Relaxed structures: amorphous SiO2/HfO2 with an oxide layer of 50% Bi and 50% Ce

Each slab has the added oxide between SiO2 below and HfO2 above. Learned potentials melted, quenched and relaxed it. DFT then relaxed only its middle, for up to 12 steps.

A slab (Bi4Ce4Hf24O110Si24), relaxed in r2SCAN:
166
Lattice="10.5 0 0 0 10.5 0 0 0 30" pbc="T T F"
O 8.393 4.509 5.365
O 8.244 7.063 5.354
O 7.973 9.884 5.439
O 0.347 5.81 5.576
O 7.394 2.097 5.707
O 5.726 4.216 5.839
O 3.001 4.612 5.869
Si 9.213 5.822 5.891
O 9.852 1.128 6.043
Si 7.237 3.66 6.143
Si 8.248 0.815 6.215
Si 8.273 8.459 6.196
O 0.649 3.451 6.286
Si 1.443 4.853 6.379
O 4.195 2.248 6.476
Si 4.308 3.884 6.563
O 9.821 8.393 6.633
Si 0.405 1.994 6.923
O 1.873 1.411 7.174
O 1.326 9.439 7.443
O 9.158 5.789 7.518
Si 3.43 1.327 7.563
O 7.431 8.527 7.611
O 3.8 10.243 7.668
O 7.784 0.582 7.769
O 7.485 3.846 7.756
O 1.698 5.361 7.91
Si 0.031 8.687 8.035
O 4.382 4.26 8.167
O 3.086 7.684 8.23
O 10.147 2.132 8.318
Si 2.68 9.255 8.29
Si 8.338 4.94 8.614
Si 7.905 9.722 8.65
Si 1.965 6.646 8.849
O 0.535 7.417 8.906
O 3.798 1.893 9.035
O 9.495 9.501 8.979
Si 4.382 3.36 9.488
O 7.28 5.76 9.503
O 9.361 4.28 9.628
Si 10.061 2.818 9.792
O 2.57 9.533 9.921
O 5.86 3.515 10.124
O 7.12 9.766 10.051
O 1.077 3.297 10.211
O 2.114 5.957 10.292
O 9.165 1.826 10.655
O 3.469 3.829 10.732
Si 6.44 4.99 10.68
Si 1.983 4.444 10.902
O 5.239 6.032 10.98
Si 2.648 9.081 11.519
Si 7.007 9.692 11.698
O 3.864 8.036 11.809
O 7.289 4.619 11.955
Bi 9.771 7.939 11.957
O 6.513 8.158 12.011
O 1.247 8.454 11.978
Bi 4.254 1.46 12.133
Si 5.2 7.179 12.121
O 5.978 0.243 12.325
Bi 8.015 2.602 12.331
O 9.78 3.625 12.4
O 8.457 9.935 12.422
O 1.641 4.65 12.457
O 2.952 10.359 12.477
Si 0.209 4.565 13.239
O 10.122 6.115 13.348
O 5.265 6.44 13.563
O 0.552 0.835 13.76
O 9.54 8.344 14.043
O 3.877 2.017 14.053
O 7.781 6.134 14.225
Hf 9.41 0.066 14.49
O 8.409 1.912 14.585
O 0.411 3.952 14.72
Si 6.267 5.769 14.706
Si 9.181 6.85 14.739
O 6.13 4.159 14.919
Ce 2.235 0.561 15.064
Bi 6.548 8.787 15.737
Ce 4.037 3.58 15.843
O 2.452 5.253 15.758
O 10.224 6.125 15.818
Si 0.903 4.921 15.933
O 0.278 10.156 15.977
O 5.756 6.509 16.082
O 8.36 7.565 16.077
O 8.12 10.224 16.143
O 2.501 2.333 16.249
O 3.966 10.384 16.223
Hf 7.653 2.786 16.317
O 5.818 2.107 16.875
O 8.201 4.508 17.108
O 0.61 4.401 17.436
O 9.053 1.905 17.474
Hf 8.988 6.5 17.723
O 5.763 8.711 17.65
O 4.509 4.667 17.789
Hf 4.803 0.527 17.916
Ce 9.706 10.129 17.899
O 0.278 7.362 18.008
Hf 5.069 6.655 18.174
O 0.866 1.309 18.384
O 3.045 7.091 18.605
O 8.557 8.454 18.591
O 7.117 6.515 18.707
Hf 10.19 3.065 18.793
O 6.549 0.249 18.978
O 3.765 2.023 18.985
Hf 1.312 5.999 19.007
O 3.389 10.107 19.137
O 9.734 5.264 19.39
Hf 4.105 3.964 19.644
O 2.183 4.281 19.564
O 8.366 2.885 19.715
Hf 6.936 8.561 19.822
Hf 2.047 1.172 19.899
O 5.01 8.062 19.884
O 5.22 5.606 19.995
O 9.182 0.103 20.118
Ce 7.451 4.84 20.212
Hf 3.02 8.449 20.188
Hf 7.504 1.178 20.421
O 5.82 3.01 20.486
O 0.565 2.513 20.618
O 1.518 7.046 20.709
O 1.414 9.93 20.654
O 6.787 9.773 21.374
O 7.168 7.139 21.458
O 9.497 8.294 21.837
O 8.918 4.311 21.957
O 3.824 4.72 22.095
O 6.455 1.338 22.204
O 9.162 1.443 22.233
O 6.352 4.785 22.214
O 3.892 8.19 22.219
Hf 10.249 10.25 22.169
O 3.841 1.34 22.255
O 1.07 4.813 22.438
Hf 0.4 6.809 22.421
Hf 5.332 3.067 22.591
Hf 5.438 6.6 22.621
Hf -0.001 3.011 22.698
O 1.142 1.154 22.762
Hf 5.239 10.279 22.934
O 1.163 8.757 22.968
Hf 8.013 8.021 23.292
O 6.037 8.548 23.423
Hf 7.924 4.713 23.616
O 9.316 6.446 23.628
Hf 2.618 4.816 23.74
O 8.752 9.921 23.731
Hf 7.792 1.4 23.769
Hf 2.717 1.536 23.902
Hf 2.858 8.162 23.878
O 3.965 3.137 24.131
O 6.685 3.152 24.099
O 4.043 6.428 24.14
O 6.886 6.387 24.118
O 1.588 6.571 24.182
O 1.487 3.146 24.303
O 9.161 3.07 24.25
O 3.419 10.117 24.326
O 6.176 0.457 24.509

A slab (Bi4Ce4Hf24O110Si24), relaxed in r2SCAN:
166
Lattice="10.5 0 0 0 10.5 0 0 0 30" pbc="T T F"
O 4.413 2.258 5.456
O 3.94 5.146 5.506
O 2.058 3.404 5.645
O 4.41 7.723 5.76
O 5.436 10.142 5.847
O 2.868 0.084 5.917
O 1.858 6.798 5.915
Si 3.628 3.621 5.99
O 9.622 7.086 5.964
O 7.02 7.79 6.122
Si 4.308 0.776 6.204
O 0.536 1.276 6.153
Si 3.434 6.524 6.242
O 0.703 9.109 6.334
Si 5.616 8.594 6.411
O 10.113 3.799 6.485
Si 0.883 2.815 6.574
O 7.891 5.193 6.595
Si 0.564 7.515 6.592
Si 8.194 6.815 6.715
Si 1.424 10.497 6.653
O 8.135 2.381 7.306
Si 8.693 3.921 7.259
O 3.928 3.719 7.579
O 4.317 1.161 7.796
O 3.536 6.479 7.852
O 5.439 8.671 8.028
O 1.507 2.741 8.09
O 0.491 7.145 8.188
O 1.609 0.13 8.275
O 6.822 0.281 8.324
O 8.406 7.182 8.296
Si 4.563 2.6 8.533
Si 7.302 1.797 8.59
O 6.127 2.892 8.631
O 8.848 4.271 8.819
Si 1.221 1.483 9.077
Si 9.74 7.282 9.234
Si 6.03 9.64 9.178
O 10.102 1.464 9.363
Si 3.126 6.544 9.422
O 2.008 5.375 9.734
O 3.833 2.793 9.934
O 2.583 7.99 9.926
O 10.044 8.673 10.015
O 7.768 1.909 10.133
Ce 0.246 4.303 10.072
O 4.924 10.395 10.114
O 4.505 6.167 10.243
O 7.066 8.954 10.221
O 9.836 6.156 10.408
O 1.83 1.122 10.51
Si 9.18 1.493 10.747
Ce 1.335 9.443 10.993
O 8.839 0.098 11.519
Si 3.62 3.023 11.526
O 9.913 2.641 11.606
Si 7.612 9.521 11.645
Si 4.836 0.128 11.722
Si 4.936 5.809 11.758
O 2.118 3.433 11.9
O 4.668 4.218 12.029
O 6.483 6.161 12.11
O 4.302 1.606 12.15
O 3.79 9.49 12.228
O 6.331 10.318 12.329
O 8.114 8.259 12.533
O 1.8 8.005 12.68
O 4.082 6.766 12.753
O 0.568 10.467 12.979
Bi 0.414 6.05 13.141
Si 3.358 8.157 13.092
Si 7.508 6.843 13.176
O 8.7 5.782 13.495
Bi 0.553 2.119 13.602
Bi 6.221 2.733 14.196
O 9.084 2.743 14.155
O 6.726 7.338 14.513
O 10.434 7.422 14.535
O 3.592 8.558 14.624
O 0.519 4.597 14.672
Ce 10.328 9.397 14.916
O 4.362 2.966 15.101
Hf 8.978 4.294 15.344
O 6.977 4.417 15.268
O 2.353 6.464 15.494
O 10.475 0.86 15.658
O 6.695 1.397 15.749
Si 2.838 7.925 15.919
O 8.418 8.872 15.906
Si 7.054 8.037 15.951
O 1.627 8.939 16.383
O 5.945 9.085 16.549
O 1.486 2.953 16.617
Hf 1.469 5.031 16.562
O 3.517 0.585 16.69
Hf 3.532 2.505 16.772
O 9.957 5.433 16.93
O 8.897 3.123 16.971
O 6.782 6.892 17.123
O 3.403 4.571 17.292
O 3.743 7.987 17.251
Hf 10.216 1.738 17.445
Ce 6.608 0.492 17.524
Bi 6.243 4.798 17.599
Hf 2.658 9.844 18.053
O 8.756 0.544 18.3
O 5.116 2.229 18.287
Hf 5.447 8.06 18.427
O 1.272 0.775 18.472
O 1.403 5.723 18.558
Hf 9.645 4.826 18.887
O 4.619 10.02 18.887
O 7.716 4.796 19.029
O 5.02 6.105 19.034
O 7.081 9.008 19.035
O 0.071 3.072 19.128
Hf 3.24 5.019 19.281
O 2.229 8.53 19.424
O 3.029 3.106 19.845
O 9.891 8.54 19.997
Hf 4.694 1.37 20.119
Hf 8.584 9.938 20.087
Hf 1.257 1.834 20.254
Hf 0.995 7.305 20.254
O 6.501 0.713 20.556
O 10.077 5.784 20.551
O 2.895 0.645 20.658
O 10.065 0.747 20.699
O 2.704 6.111 20.762
O 1.201 2.032 22.31
O 4.703 2.03 22.307
O 8.203 2.03 22.308
O 1.202 7.283 22.317
O 4.701 7.281 22.312
O 8.207 7.279 22.315
O 1.204 4.757 22.51
O 4.703 4.756 22.508
O 8.206 4.754 22.507
O 1.204 10.005 22.507
O 4.705 10.004 22.504
O 8.208 10.003 22.507
Hf 2.954 0.619 22.792
Hf 6.457 0.618 22.792
Hf 9.956 0.619 22.794
Hf 2.954 5.871 22.8
Hf 6.455 5.868 22.798
Hf 9.954 5.871 22.801
Hf 1.203 3.283 23.896
Hf 4.704 3.281 23.893
Hf 8.204 3.281 23.894
Hf 1.204 8.535 23.9
Hf 4.705 8.534 23.896
Hf 8.206 8.533 23.898
O 2.956 1.988 24.263
O 6.454 1.989 24.261
O 9.951 1.987 24.266
O 2.953 4.429 24.323
O 6.454 4.429 24.321
O 9.954 4.428 24.323
O 2.96 7.239 24.272
O 6.452 7.24 24.267
O 9.952 7.238 24.276
O 2.954 9.681 24.32
O 6.456 9.681 24.319
O 9.957 9.68 24.323

A slab (Bi4Ce4Hf24O110Si24), relaxed in r2SCAN:
166
Lattice="10.5 0 0 0 10.5 0 0 0 30" pbc="T T F"
O 0.461 9.756 5.36
O 0.655 1.933 5.465
O 9.621 7.134 5.555
O 3.019 0.403 5.793
O 9.746 4.379 5.859
Si 1.363 0.512 5.969
O 8.379 9.39 6.043
Si 9.87 8.713 6.053
Si 10.28 2.947 6.45
Si 9.252 5.818 6.503
O 5.738 10.232 6.472
Si 4.124 10.233 6.85
O 7.651 5.815 6.908
O 3.642 8.702 6.911
O 8.962 2.128 6.988
O 4.944 6.432 6.986
Si 7.14 9.61 7.1
O 2.16 6.698 7.449
O 0.056 8.493 7.506
O 1.25 0.537 7.586
Si 3.674 7.267 7.621
Si 6.43 6.566 7.701
O 0.745 3.134 7.765
O 6.796 8.162 7.764
O 10.139 5.967 7.859
Si 0.728 7.141 8.102
O 7.773 0.113 8.214
O 4.055 0.388 8.343
Si 8.644 1.46 8.44
Si 0.999 1.764 8.622
O 6.143 5.999 9.222
O 3.961 7.389 9.216
O 10.05 1.371 9.282
O 7.608 2.295 9.408
O 2.313 1.974 9.542
Si 3.71 1.119 9.747
O 0.766 7.402 9.701
O 5.04 1.992 10.177
Si 5.138 6.834 10.17
Si 6.606 1.711 10.55
O 6.855 0.102 10.681
O 5.851 8.147 10.735
O 3.398 0.058 10.905
O 4.664 5.852 11.342
Si 0.728 7.183 11.302
O 2.175 6.536 11.631
Si 6.509 9.321 11.565
O 10.072 6.237 11.919
O 7.029 2.334 12.001
O 0.556 8.653 12.077
Si 3.34 5.617 12.244
O 3.021 4.034 12.307
O 7.767 8.729 12.381
O 5.44 9.821 12.715
Bi 2.904 10.285 12.913
O 0.573 3.582 13.016
Si 7.566 2.072 13.517
Si 2.113 3.308 13.475
O 8.962 1.258 13.613
O 2.722 1.779 13.626
Ce 9.549 4.988 13.606
Si 0.367 8.747 13.728
O 3.636 6.094 13.752
Si 7.904 8.066 13.872
O 7.66 6.48 13.966
O 0.538 10.33 14.169
O 6.463 1.143 14.319
O 7.766 3.509 14.252
O 1.573 7.847 14.256
O 9.442 8.278 14.287
Si 5.846 10.148 14.284
O 6.814 8.936 14.782
Si 9.971 0.933 14.898
O 2.408 3.982 14.941
O 4.338 10.133 14.88
Bi 5.627 5.439 15.067
O 0.344 5.406 15.216
O 0.185 2.279 15.419
Hf 2.3 6.257 15.364
O 5.135 3.403 15.77
O 4.305 6.885 16.033
O 9.144 0.269 16.102
Ce 3.758 1.844 16.218
Hf 0.791 3.807 16.694
Bi 7.33 3.1 16.774
O 1.897 7.854 16.755
Ce 4.01 8.887 16.922
O 5.37 0.429 17.138
O 6.525 5.163 17.102
O 2.618 10.491 17.069
O 9.216 4.051 17.207
O 2.219 5.321 17.177
O 2.245 2.595 17.306
O 9.675 7.299 17.258
Si 0.582 7.89 17.679
Bi 9.169 0.194 18.343
O 0.584 9.338 18.468
O 7.345 1.863 18.791
O 0.668 4.302 18.812
O 3.998 7.03 18.84
O 7.253 9.638 18.821
Ce 9.159 5.645 18.908
O 0.546 1.496 19.01
O 3.938 1.627 19.011
Hf 5.763 5.838 18.984
O 7.398 7.056 18.957
O 4.07 9.592 18.997
Hf 2.225 0.381 19.095
O 0.838 6.956 19.051
Hf 5.742 0.416 19.188
Hf 2.407 5.493 19.268
O 4.263 4.467 19.364
O 7.03 4.479 19.647
Hf 0.478 2.908 20.46
O 9.334 4.102 20.549
Hf 7.492 8.381 20.48
O 9.29 9.39 20.468
Hf 7.698 2.847 20.58
Hf 3.865 2.879 20.562
Hf 4.009 8.23 20.556
Hf 0.437 8.302 20.605
O 2.162 9.405 20.576
O 2.199 4.078 20.744
O 5.738 9.477 20.816
O 5.769 1.859 20.921
O 5.682 6.838 20.914
O 9.3 6.889 20.929
O 2.276 1.568 20.964
O 9.272 1.641 21.016
O 2.396 6.814 20.991
O 0.52 2.772 22.644
O 4.017 2.773 22.642
O 7.519 2.774 22.642
O 0.523 8.024 22.638
O 4.021 8.023 22.64
O 7.523 8.025 22.639
O 0.52 0.245 22.838
O 4.02 0.246 22.835
O 7.522 0.248 22.836
O 0.517 5.496 22.838
O 4.021 5.496 22.837
O 7.518 5.496 22.837
Hf 2.269 1.36 23.126
Hf 5.771 1.361 23.124
Hf 9.271 1.361 23.127
Hf 2.269 6.61 23.122
Hf 5.77 6.612 23.123
Hf 9.267 6.61 23.124
Hf 0.518 4.024 24.228
Hf 4.019 4.024 24.227
Hf 7.517 4.024 24.226
Hf 0.52 9.272 24.225
Hf 4.02 9.274 24.224
Hf 7.521 9.275 24.224
O 2.27 2.728 24.599
O 5.769 2.728 24.596
O 9.271 2.729 24.599
O 2.269 5.17 24.649
O 2.269 7.978 24.593
O 5.772 7.98 24.594
O 9.27 7.979 24.595
O 5.769 10.42 24.648
O 5.769 5.17 24.651
O 9.266 5.17 24.652
O 2.27 10.419 24.652
O 9.269 10.421 24.653

A slab (Bi4Ce4Hf24O110Si24), relaxed in r2SCAN:
166
Lattice="10.5 0 0 0 10.5 0 0 0 30" pbc="T T F"
O 3.448 8.718 5.332
O 0.634 7.739 5.487
O 6.03 9.548 5.462
O 8.596 8.468 5.821
O 4.009 0.845 5.928
Si 4.506 9.771 6.043
O 7.993 0.663 6.093
Si 2.166 7.961 6.058
O 9.42 3.087 6.212
Si 7.485 9.611 6.235
O 9.349 5.873 6.304
O 2.666 6.396 6.284
O 3.148 3.468 6.396
Si 9.773 7.464 6.376
O 10.472 0.589 6.478
Si 9.185 1.55 6.772
Si 3.411 1.947 6.991
Si 9.834 4.478 7.017
Si 2.521 4.906 6.992
O 0.948 4.583 7.166
O 1.863 9.152 7.172
Si 1.078 0.036 7.534
O 2.069 1.305 7.649
O 4.611 9.432 7.641
O 7.209 9.273 7.798
O 10.144 7.732 7.953
O 4.399 2.02 8.289
O 3.348 5.159 8.35
O 8.902 1.745 8.372
O 9.188 4.302 8.506
Si 5.838 8.989 8.596
O 0.243 10.16 8.874
O 5.655 7.423 8.984
Si 0.083 8.558 9.31
Si 9.009 2.972 9.402
Si 3.831 2.14 9.833
Si 3.335 4.972 9.925
O 6.154 9.848 9.96
O 2.251 1.909 10.142
O 1.419 8.028 10.083
O 10.327 2.725 10.273
O 1.768 4.894 10.312
O 7.746 3.043 10.416
O 4.158 3.644 10.357
O 9.38 8.424 10.407
Si 5.264 7.263 10.598
O 4.444 1 10.747
O 3.939 6.268 10.673
O 4.275 8.686 11.042
Si 1.012 2.093 11.13
Si 5.104 10.102 11.157
O 6.358 7.014 11.592
O 10.099 5.29 11.697
Si 1.12 4.794 11.787
O 0.57 0.763 11.935
Si 7.676 3 12.039
Si 9.405 8.444 12.022
Ce 2.33 7.782 12.077
O 1.322 3.241 12.291
O 8.844 9.898 12.532
O 8.885 2.047 12.6
O 6.302 2.368 12.587
O 0.428 8.379 12.626
O 7.833 4.494 12.652
O 8.646 7.203 12.742
O 5.344 10.384 12.732
O 2.009 5.678 12.79
Si 9.754 0.702 12.927
Si 8.999 5.625 12.871
Si 5.418 1.369 13.516
O 4.057 2.142 13.947
O 3.471 7.932 14.161
O 9.644 5.365 14.334
O 10.127 0.676 14.47
Ce 2.717 3.883 14.731
O 4.241 5.4 14.686
O 6.123 0.834 14.89
Bi 9.277 3.439 15.156
Si 3.44 6.685 15.242
O 0.88 3.029 15.419
O 1.965 6.036 15.554
Bi 8.805 8.988 15.553
Ce 4.871 9.343 15.701
O 6.65 8.682 15.949
O 0.799 9.054 15.919
Bi 0.639 0.759 16.404
Bi 5.466 2.311 16.641
O 3.712 3.509 16.723
O 3.869 7.422 16.655
O 9.112 0.191 16.88
O 4.154 0.554 16.855
O 9.235 7.476 16.906
O 9.158 4.062 17.04
Ce 0.943 7.31 17.113
O 10.319 1.884 18.611
O 2.491 5.648 18.581
O 10.454 5.998 18.631
O 2.447 9.021 18.551
O 2.524 2.03 18.725
O 7.721 2.033 18.684
O 5.033 2.127 18.734
O 5.001 5.553 18.745
O 4.985 9.072 18.662
O 7.737 9.085 18.747
O 7.851 5.551 18.849
O 10.302 9.023 18.765
Hf 3.64 0.274 18.999
Hf 8.885 0.281 19.038
Hf 8.853 3.736 18.952
Hf 3.603 3.888 18.961
Hf 3.787 7.3 18.956
Hf 8.833 7.345 19.061
Hf 1.079 2.052 20.203
Hf 1.093 5.628 20.242
Hf 6.309 9.082 20.244
Hf 6.339 2.068 20.305
Hf 6.335 5.544 20.263
Hf 1.086 9.053 20.287
O 2.164 3.862 20.402
O 2.235 7.336 20.419
O 2.18 0.275 20.451
O 7.416 0.327 20.524
O 7.404 3.774 20.511
O 10.164 3.849 20.544
O 7.375 7.34 20.534
O 4.865 0.329 20.645
O 10.143 0.329 20.694
O 4.848 3.807 20.672
O 4.881 7.347 20.67
O 10.131 7.328 20.742
O 0.766 2.086 22.365
O 6.016 2.076 22.366
O 0.769 5.574 22.36
O 6.018 5.578 22.363
O 0.768 9.078 22.364
O 6.019 9.072 22.365
O 3.491 2.076 22.559
O 8.739 2.081 22.556
O 3.493 5.575 22.556
O 8.742 5.578 22.553
O 3.492 9.075 22.556
O 8.744 9.081 22.558
Hf 4.607 0.325 22.849
Hf 9.857 0.331 22.849
Hf 4.608 3.827 22.849
Hf 9.859 3.829 22.846
Hf 4.611 7.325 22.849
Hf 9.86 7.327 22.844
Hf 2.022 2.077 23.947
Hf 7.273 2.078 23.949
Hf 2.023 5.575 23.945
Hf 7.276 5.576 23.946
Hf 2.024 9.074 23.947
Hf 7.274 9.076 23.948
O 0.73 0.333 24.318
O 5.979 0.326 24.319
O 0.731 3.833 24.322
O 5.982 3.83 24.319
O 0.732 7.326 24.316
O 5.983 7.327 24.323
O 3.17 0.324 24.372
O 8.421 0.329 24.374
O 3.173 3.826 24.372
O 8.423 3.828 24.372
O 3.172 7.325 24.373
O 8.424 7.326 24.369

A slab (Bi4Ce4Hf24O110Si24), relaxed in r2SCAN:
166
Lattice="10.5 0 0 0 10.5 0 0 0 30" pbc="T T F"
O 6.463 9.793 5.5
O 0.962 0.732 5.553
O 8.982 10.395 5.56
O 8.366 7.775 5.737
O 3.79 0.089 5.781
O 9.45 2.54 5.801
O 7.145 3.904 5.88
O 9.337 5.275 6.11
Si 7.912 9.303 6.078
Si 9.97 1.032 6.161
O 4.889 5.607 6.184
O 4.597 8.189 6.228
Si 5.062 9.721 6.338
Si 2.286 0.317 6.417
O 4.737 3.018 6.423
Si 8.681 3.822 6.448
Si 5.747 4.28 6.615
Si 9.066 6.73 6.792
Si 4.341 6.861 7.088
O 0.046 7.358 7.122
O 1.889 9.407 7.129
O 2.49 1.681 7.291
O 2.732 6.909 7.434
Si 3.699 2.698 7.613
Si 1.471 7.931 7.686
O 7.829 9.237 7.712
O 9.979 0.842 7.776
O 5.452 10.163 7.877
O 8.748 3.639 8.068
O 8.011 6.479 8.052
O 3.157 4.156 8.153
O 6.177 4.528 8.166
O 5.326 6.929 8.398
O 4.516 2.015 8.832
O 0.675 4.201 8.792
Si 6.609 5.971 8.773
Si 6.807 9.943 8.767
O 7.72 0.754 9.168
Si 9.34 0.821 9.254
Si 9.733 3.72 9.341
O 1.231 8.124 9.26
Si 2.145 4.031 9.455
O 9.718 2.224 10.033
O 2.32 2.498 10.04
O 9.974 10.05 10.024
O 6.279 9.476 10.24
Si 3.814 1.897 10.278
O 6.767 5.867 10.345
Si 0.236 8.661 10.399
O 9.371 4.819 10.461
O 2.347 5.058 10.706
O 9.591 7.531 10.682
O 4.035 0.381 10.815
O 4.561 2.941 11.258
Si 9.563 6.104 11.448
Si 5.431 10.261 11.415
O 1.21 8.856 11.666
O 7.017 3.67 11.934
Si 6.895 5.314 11.857
O 6.231 1.079 12.019
Si 1.707 4.98 12.232
Si 5.787 2.639 12.275
O 0.435 6.01 12.294
O 8.273 5.987 12.427
O 1.193 3.494 12.481
O 5.109 9.212 12.582
O 1.628 0.821 12.749
O 5.617 5.794 12.686
Si 1.052 9.823 12.953
O 9.945 10.154 13.072
Ce 10.323 1.992 13.239
O 2.662 5.566 13.45
O 5.192 2.979 13.743
Si 5.175 8.822 14.178
O 1.77 9.133 14.234
Bi 4.641 5.076 14.344
O 4.111 7.632 14.518
O 6.622 8.224 14.559
O 7.718 0.683 14.711
O 10.092 3.401 14.705
Bi 8.471 9.217 14.673
Bi 3.403 1.21 14.947
O 4.944 10.184 15.041
Hf 2.164 7.2 15.056
O 0.337 0.951 15.355
O 0.306 7.624 15.679
O 2.833 5.683 16.211
O 4.748 2.137 16.295
Ce 6.814 1.225 16.549
O 2.71 0.076 16.624
Ce 0.222 2.758 16.619
O 2.338 2.898 16.585
Ce 0.679 9.599 16.583
O 8.639 9.755 16.897
O 8.474 2.739 17.037
O 2.554 8.106 16.991
Bi 8.812 6.295 17.931
Hf 3.776 2.731 18.04
Hf 3.319 6.384 17.987
O 5.581 10.477 18.061
O 0.296 0.878 18.218
Hf 3.711 9.666 18.163
O 5.902 2.587 18.395
O 10.137 4.432 18.389
O 4.312 4.679 18.424
O 4.692 7.81 18.391
O 10.181 8.102 18.423
O 7.914 1.026 18.858
O 7.575 7.757 18.879
Hf 8.602 9.604 18.947
O 3.231 1.01 18.978
O 7.485 4.868 18.954
Hf 8.427 3.011 19.065
O 1.915 3.038 19.347
O 1.904 6.244 19.402
O 1.978 9.433 19.384
Hf 1.384 1.025 19.827
Hf 6.032 1.019 19.929
Hf 5.752 4.296 19.946
Hf 0.769 4.507 20.048
Hf 5.897 8.079 20.029
Hf 0.776 7.962 20.073
O 4.594 9.669 20.343
O 7.087 9.737 20.312
O 4.512 2.719 20.413
O 10.037 2.77 20.374
O 10.034 6.244 20.388
O 10.074 9.716 20.402
O 7.058 2.773 20.542
O 5.143 6.212 20.466
O 2.937 0.976 22.009
O 8.19 0.982 21.995
O 2.937 4.465 22.016
O 8.19 4.477 21.995
O 2.94 7.963 22.009
O 8.192 7.975 21.992
O 0.214 0.977 22.204
O 5.46 0.977 22.193
O 0.215 4.476 22.208
O 5.462 4.475 22.198
O 0.218 7.978 22.2
O 5.463 7.974 22.189
Hf 4.342 2.725 22.495
Hf 9.599 2.728 22.487
Hf 4.345 6.223 22.494
Hf 9.601 6.228 22.483
Hf 4.347 9.724 22.486
Hf 9.602 9.727 22.484
Hf 1.682 0.973 23.596
Hf 6.931 0.978 23.578
Hf 1.68 4.472 23.6
Hf 6.934 4.478 23.58
Hf 1.682 7.973 23.593
Hf 6.933 7.977 23.575
O 8.222 6.231 23.947
O 8.221 9.728 23.945
O 0.53 2.725 24.024
O 2.973 2.718 23.973
O 5.782 2.727 24.014
O 8.221 2.731 23.952
O 0.53 6.228 24.02
O 2.972 6.222 23.968
O 5.782 6.231 24.014
O 0.531 9.725 24.021
O 2.974 9.719 23.957
O 5.782 9.727 24.008
